Relaxed point defects in HfTi3N4 (Pm-3m)

Each is one defect in a periodic cell, named by the atoms that it adds and removes. Nearby atoms may have rearranged, and its site needn't be the most stable one. Unless it was free, the lattice is the bulk crystal's, which may come from another functional.

One interstitial H atom (HHf2N8Ti6), relaxed in r2SCAN with the lattice free:
17
Lattice="4.3532 0.0245 -4.3532 0.0246 4.3532 4.3532 4.3532 -4.3532 0.0245" pbc="T T T"
Ti 6.553 -2.14 -4.223
N 6.603 -2.19 -2.181
Ti 6.553 -4.232 -2.13
Ti 4.576 -2.104 -2.094
Ti 8.645 -2.14 -2.13
Ti 6.517 -0.163 -2.094
N 4.373 0.04 -2.134
Ti 6.517 -2.104 -0.154
N 4.373 -2.144 0.049
Hf 0.018 0.017 0.027
N 6.557 0.04 0.049
N 2.19 0.042 0.051
Hf 4.367 0.046 0.055
N 4.371 2.223 0.051
H 2.743 1.67 1.679
N 4.371 0.042 2.232
N 2.147 2.266 2.275
